Relaxed structures: I-42d CuAlSe2(110) on Fm-3m CaF2(110)

1 cell of CuAlSe2(110) on 2 of CaF2(110), with [1-1-1] along [1-1-2]; the film is strained by −1.4% and −2.7% in the plane and +1.7% along its normal. The learned potential PET-MAD placed the film on the substrate, for up to three pairs of terminations. DFT then relaxed up to 6 Å on each side of the interface, with the rest of the substrate held and the rest of the film rigid, and the same atoms of each slab alone.

The interface (12 Al, 20 Ca, 12 Cu, 40 F and 24 Se atoms), relaxed in r2SCAN+rVV10:
108
Lattice="3.8374 5.4269 0 -3.8374 5.4269 0 0 0 56" pbc="T T F"
F 0.003 1.426 6.853
F 0.003 4 6.861
F 0.003 6.853 6.853
F 0.003 9.427 6.861
Ca -1.916 2.713 7.041
Ca -1.916 8.14 7.041
Ca -3.836 5.427 8.712
Ca 0.001 5.427 8.712
F -1.916 4.078 8.817
F 1.921 4.078 8.817
F -1.917 6.775 8.815
F 1.921 6.775 8.815
F 0.001 1.355 10.699
Ca -1.918 2.713 10.735
F 0.001 4.071 10.7
F 0.001 6.782 10.699
Ca -1.918 8.14 10.735
F 0.001 9.498 10.7
Ca 0 0 12.629
F -1.919 4.07 12.629
F 1.919 4.07 12.629
Ca 0 5.427 12.629
F -1.919 6.784 12.629
F 1.919 6.784 12.629
F 0 1.357 14.547
Ca -1.919 2.713 14.547
Ca 1.919 2.713 14.547
F 0 4.07 14.547
F 0 6.784 14.547
F 0 9.497 14.547
Ca 0 0 16.466
F -1.919 4.07 16.466
F 1.919 4.07 16.466
Ca 0 5.427 16.466
F -1.919 6.784 16.466
F 1.919 6.784 16.466
F 0 1.357 18.385
Ca -1.919 2.713 18.385
Ca 1.919 2.713 18.385
F 0 4.07 18.385
F 0 6.784 18.385
F 0 9.497 18.385
F 1.922 4.093 20.246
F -1.921 4.064 20.294
Ca -3.819 5.42 20.307
Ca -0.017 5.421 20.306
F -1.915 6.785 20.26
F 1.916 6.782 20.39
Ca 1.914 2.74 22.111
F 0.031 4.014 22.12
F -0.029 9.431 22.136
F 0.146 1.298 22.323
F -0.146 6.73 22.346
Ca 1.926 8.121 22.311
F -1.891 4.378 23.805
F 1.88 3.955 23.986
Ca 0.099 5.303 24.121
F 1.942 6.642 24.076
Ca -0.083 10.697 24.11
F -2.119 6.558 25.241
Se 0.004 8.816 26.379
Se -0.045 3.496 26.62
Al -1.921 7.557 26.662
Cu 1.821 7.782 27.315
Cu 0.164 9.877 28.507
Se -1.936 6.133 28.601
Al -0.009 4.747 28.654
Se 2.044 5.963 28.72
Se 0.032 3.391 30.629
Cu -1.891 7.39 30.647
Al 1.98 7.382 30.649
Se 0.055 8.773 30.646
Se 1.973 6.073 32.638
Al 0.054 10.107 32.647
Cu 0.051 4.662 32.652
Se -1.867 6.077 32.659
Se 0.052 8.792 34.643
Se 0.055 3.359 34.665
Al -1.863 7.392 34.654
Cu 1.969 7.378 34.652
Se -1.865 6.073 36.646
Al 0.054 4.68 36.656
Se 1.971 6.077 36.667
Cu 0.051 10.088 36.661
Se 0.052 3.365 38.651
Cu -1.868 7.378 38.66
Al 1.975 7.392 38.662
Se 0.055 8.786 38.673
Cu 0.051 4.662 40.669
Se -1.867 6.077 40.675
Se 1.973 6.073 40.654
Al 0.054 10.107 40.664
Se 0.055 3.359 42.681
Al -1.863 7.392 42.67
Cu 1.969 7.378 42.668
Se 0.052 8.792 42.659
Al 0.085 4.673 44.666
Se -1.849 6.06 44.677
Se 1.974 6.097 44.672
Cu 0.045 10.083 44.698
Se 0.105 3.286 46.597
Al 1.927 7.438 46.679
Se -0.057 8.736 46.673
Cu -1.925 7.044 46.921
Cu -0.029 5.124 48.021
Al -3.622 5.215 48.049
Se 2.007 6.19 48.682
Se -1.813 6.108 49.103

The strained slab of I-42d CuAlSe2(110) alone (12 Al, 12 Cu and 24 Se atoms), relaxed in r2SCAN+rVV10:
48
Lattice="3.8374 5.4269 0 -3.8374 5.4269 0 0 0 36" pbc="T T F"
Se 0.104 8.851 6.53
Se 0.087 3.486 6.971
Cu 1.879 7.858 7.621
Al -1.693 7.955 7.616
Cu -0.004 9.783 8.716
Al 0.004 4.737 8.974
Se -1.982 6.038 8.979
Se 2.017 6.022 9.054
Se 0.052 3.409 10.984
Cu -1.88 7.389 10.958
Al 1.997 7.407 10.994
Se 0.062 8.8 10.972
Cu 0.047 4.683 12.993
Se -1.871 6.099 12.999
Se 1.968 6.095 12.979
Al 0.049 10.129 12.988
Se 0.05 3.381 15.005
Al -1.867 7.414 14.995
Cu 1.965 7.4 14.993
Se 0.047 8.814 14.984
Al 0.049 4.702 16.996
Se -1.869 6.095 16.987
Se 1.966 6.099 17.008
Cu 0.047 10.11 17.001
Se 0.047 3.387 18.992
Cu -1.873 7.4 19.001
Al 1.97 7.414 19.003
Se 0.05 8.807 19.014
Cu 0.047 4.684 21.009
Se -1.871 6.099 21.016
Se 1.968 6.095 20.995
Al 0.049 10.129 21.004
Se 0.05 3.381 23.022
Al -1.867 7.414 23.011
Cu 1.965 7.4 23.009
Se 0.047 8.814 23
Al 0.08 4.694 25.007
Se -1.854 6.082 25.018
Se 1.97 6.119 25.012
Cu 0.04 10.105 25.039
Se 0.1 3.308 26.938
Al 1.922 7.46 27.02
Se -0.061 8.758 27.014
Cu -1.929 7.066 27.262
Cu -0.034 5.146 28.362
Al -3.627 5.237 28.39
Se 2.003 6.212 29.023
Se -1.818 6.13 29.444
